Relaxed surfaces of Ni3Fe2H4Se6O20 (P-1)

Miller indices refer to the conventional cell with roughly a = 6.5 Å, b = 8.1 Å, c = 8.9 Å, alpha = 85.3°, beta = 78.4°, gamma = 76.5°. A slab's termination, or an adsorbate's site, needn't be the most stable one. Unless it was free, the lattice is the bulk crystal's, which may come from another functional.

A (001) slab (8 Fe, 16 H, 12 Ni, 80 O and 24 Se atoms), relaxed in r2SCAN+rVV10+U with the first 66 atoms held:
140
Lattice="7.9767 0 0 -3.0994 12.5351 0 0 0 30.2093" pbc="T T F"
O 0.912 4.065 11.393
O -0.638 10.332 11.393
O 1.786 0.545 11.461
O 0.236 6.813 11.461
Ni -0.931 5.085 11.677
Ni -2.481 11.353 11.677
O 5.878 3.357 11.893
O 4.329 9.625 11.893
O 5.203 6.105 11.96
O 3.653 12.373 11.96
O 3.132 2.89 12.304
O 1.582 9.157 12.304
Fe 3.312 0.881 12.718
Fe 1.763 7.148 12.718
Se 1.749 3.796 12.848
Se 0.199 10.064 12.848
O 2.522 5.329 13.089
O 0.972 11.597 13.089
Se 5.995 2.866 13.576
O -0.383 4.999 13.599
Se 4.446 9.134 13.576
O -1.932 11.266 13.599
O 4.999 1.453 13.688
O 3.45 7.721 13.688
Ni 4.391 5.877 13.89
Ni 2.841 12.145 13.89
O 2.188 1.043 14.296
O 5.009 3.985 14.34
O 0.638 7.311 14.296
O 3.46 10.253 14.34
O 7.557 0.642 14.536
O 6.007 6.909 14.536
Se -0.521 6.146 14.854
Se -2.071 12.414 14.854
H 2.713 2.293 15.355
H 3.809 3.419 15.444
H 1.163 8.561 15.355
H 2.26 9.687 15.444
O 2.937 3.139 15.8
O 3.796 5.848 15.839
O 1.388 9.407 15.8
O 2.246 12.116 15.839
H 2.924 5.568 16.195
H 1.374 11.836 16.195
H 5.57 0.426 16.284
H 4.02 6.694 16.284
Se 7.255 2.841 16.785
Se 5.705 9.109 16.785
O 0.726 2.078 17.103
O -0.824 8.346 17.103
O 6.095 1.677 17.343
O 1.724 5.002 17.299
O 4.545 7.944 17.343
O 0.174 11.27 17.299
Ni 2.342 3.11 17.749
Ni 0.792 9.378 17.749
O 3.283 1.267 17.951
O -0.861 3.989 18.039
O 1.734 7.534 17.951
O -2.411 10.256 18.039
Se 0.738 6.121 18.063
Se -0.812 12.389 18.063
O 4.211 3.658 18.549
O 2.661 9.926 18.549
Se 4.985 5.191 18.79
Se 3.435 11.459 18.79
H 1.564 11.392 7.45
O 4.797 0.608 7.504
H 3.114 5.127 7.454
O 3.247 6.876 7.517
H 3.316 3.581 7.621
O 2.647 4.276 7.609
H 1.761 9.845 7.618
O 1.095 10.543 7.609
H 5.256 1.371 7.889
H 3.704 7.641 7.9
H 3.947 0.582 7.987
H 2.396 6.849 8
Se 6.632 4.06 8.492
Se 5.082 10.328 8.492
O 0.096 3.293 8.803
O -1.453 9.561 8.802
O 5.463 2.881 9.018
O 1.122 6.165 9.018
O 3.915 9.148 9.02
O -0.424 12.433 9.018
Ni 1.728 4.274 9.475
Ni 0.178 10.541 9.475
O 2.673 2.435 9.658
O 1.124 8.703 9.658
Se 1.678 1.017 9.763
O 6.48 5.187 9.766
Se 0.126 7.285 9.764
O 4.931 11.455 9.765
O 3.589 4.828 10.301
O 2.039 11.095 10.301
Se 5.912 0.095 10.511
Se 4.362 6.362 10.511
Fe 4.367 3.009 10.631
Fe 2.817 9.276 10.632
O 4.533 1.012 11.054
O 2.983 7.279 11.054
Fe 4.985 1.831 18.936
Fe 3.435 8.099 18.936
O 3.613 6.094 19.356
O 2.063 12.362 19.356
O 1.524 2.884 19.691
O 0.85 5.617 19.737
O -0.026 9.151 19.691
O -0.7 11.885 19.737
Ni -0.313 3.877 19.971
Ni -1.863 10.144 19.971
O 5.852 4.928 20.232
O 4.302 11.195 20.232
O 6.476 2.159 20.255
O 4.927 8.427 20.255
O 3.731 1.715 20.575
O 2.181 7.982 20.574
Fe 2.325 5.999 21.041
Fe 0.776 12.266 21.041
Se 2.362 2.621 21.143
Se 0.812 8.889 21.143
O 3.115 4.172 21.4
O 1.565 10.439 21.4
O 0.182 3.796 21.908
O -1.368 10.063 21.908
O 5.57 0.244 22.024
Se 6.487 1.732 21.979
Ni 5.018 4.703 22.033
O 4.02 6.512 22.024
Se 4.937 8 21.98
Ni 3.468 10.971 22.033
O 1.096 6.194 22.504
O -0.454 12.462 22.504
O 5.406 2.831 22.617
O 3.856 9.099 22.617
O 6.515 5.61 22.954
O 4.965 11.877 22.954
Se 0.073 4.968 23.147
Se -1.476 11.235 23.147

A (001) slab (8 Fe, 16 H, 12 Ni, 80 O and 24 Se atoms), relaxed in r2SCAN+rVV10+U:
140
Lattice="7.9767 0 0 -3.0994 12.5351 0 0 0 31.6388" pbc="T T F"
H 1.885 3.919 7.077
H 0.337 10.185 7.077
O 2.667 4.208 7.566
O 1.118 10.476 7.566
H 3.189 3.402 7.696
H 1.643 9.672 7.697
Se 6.613 4.058 8.467
Se 5.064 10.326 8.467
O 0.166 3.388 8.612
O -1.384 9.655 8.613
O 1.252 6.192 8.989
O -0.298 12.459 8.989
O 5.553 2.839 9.071
O 4.002 9.108 9.07
Ni 1.754 4.31 9.501
Ni 0.204 10.578 9.501
O 2.706 2.465 9.649
O 1.156 8.733 9.648
Se 1.755 1.004 9.695
O 6.539 5.19 9.74
Se 0.205 7.272 9.695
O 4.99 11.457 9.74
O 3.626 4.827 10.284
O 2.076 11.094 10.284
Se 5.931 0.103 10.508
Se 4.382 6.371 10.508
Fe 4.404 3.001 10.623
Fe 2.854 9.269 10.623
O 4.557 1.012 11.06
O 3.008 7.28 11.06
O 1.804 0.553 11.404
O 0.913 4.063 11.377
O 0.255 6.821 11.404
O -0.637 10.331 11.377
Ni -0.914 5.1 11.667
Ni -2.463 11.368 11.667
O 5.899 3.366 11.9
O 4.349 9.634 11.9
O 5.227 6.118 11.958
O 3.677 12.386 11.958
O 3.14 2.892 12.291
O 1.59 9.159 12.291
Fe 3.307 0.884 12.698
Fe 1.757 7.152 12.698
Se 1.76 3.795 12.832
Se 0.21 10.062 12.833
O 2.524 5.332 13.073
O 0.974 11.6 13.073
Se 5.998 2.871 13.582
O -0.377 5.007 13.589
Se 4.448 9.139 13.582
O -1.927 11.275 13.589
O 5 1.459 13.683
O 3.45 7.727 13.683
Ni 4.391 5.884 13.887
Ni 2.842 12.151 13.887
O 2.18 1.058 14.27
O 5.007 3.993 14.338
O 0.63 7.325 14.27
O 3.458 10.26 14.338
O 7.556 0.641 14.543
O 6.006 6.908 14.543
Se -0.515 6.154 14.844
Se -2.065 12.421 14.844
H 2.719 2.295 15.35
H 3.814 3.422 15.445
H 1.169 8.563 15.35
H 2.264 9.69 15.444
O 2.946 3.134 15.805
O 3.787 5.853 15.834
O 1.396 9.402 15.805
O 2.237 12.121 15.834
H 2.919 5.565 16.194
H 1.369 11.833 16.194
H 5.564 0.425 16.288
H 4.015 6.692 16.289
Se 7.248 2.834 16.795
Se 5.698 9.101 16.795
O 0.727 2.079 17.096
O -0.823 8.346 17.096
O 1.726 4.995 17.301
O 0.176 11.262 17.301
O 6.103 1.662 17.369
O 4.553 7.93 17.369
Ni 2.342 3.104 17.752
Ni 0.792 9.371 17.751
O 3.283 1.261 17.956
O -0.866 3.98 18.05
O 1.734 7.528 17.955
O -2.416 10.248 18.049
Se 0.735 6.116 18.056
Se -0.814 12.384 18.057
O 4.209 3.655 18.566
O 2.66 9.923 18.565
Se 4.973 5.193 18.806
Se 3.423 11.46 18.806
Fe 4.976 1.836 18.941
Fe 3.426 8.103 18.941
O 3.593 6.096 19.348
O 2.043 12.363 19.348
O 1.507 2.869 19.681
O 0.834 5.622 19.739
O -0.043 9.137 19.681
O -0.716 11.889 19.739
Ni -0.33 3.887 19.972
Ni -1.88 10.155 19.972
O 6.478 2.167 20.235
O 4.929 8.434 20.235
O 5.82 4.924 20.262
O 4.271 11.192 20.262
O 3.725 1.708 20.579
O 2.176 7.975 20.578
Fe 2.329 5.986 21.016
Fe 0.779 12.254 21.016
Se 2.352 2.617 21.131
Se 0.802 8.884 21.131
O 3.107 4.161 21.355
O 1.558 10.428 21.355
Se 6.528 1.716 21.944
O 0.194 3.798 21.899
Se 4.978 7.983 21.943
O -1.356 10.065 21.899
O 5.577 0.255 21.99
O 4.027 6.522 21.99
Ni 4.98 4.677 22.138
Ni 3.43 10.945 22.138
O 5.482 2.796 22.649
O 1.18 6.148 22.568
O 3.932 9.064 22.649
O -0.369 12.415 22.569
O 6.567 5.599 23.027
O 5.017 11.867 23.026
Se 0.12 4.929 23.171
Se -1.43 11.196 23.171
H 3.544 5.585 23.943
H 1.991 11.851 23.942
O 4.066 4.779 24.073
O 2.516 11.046 24.073
H 4.848 5.068 24.562
H 3.297 11.338 24.562
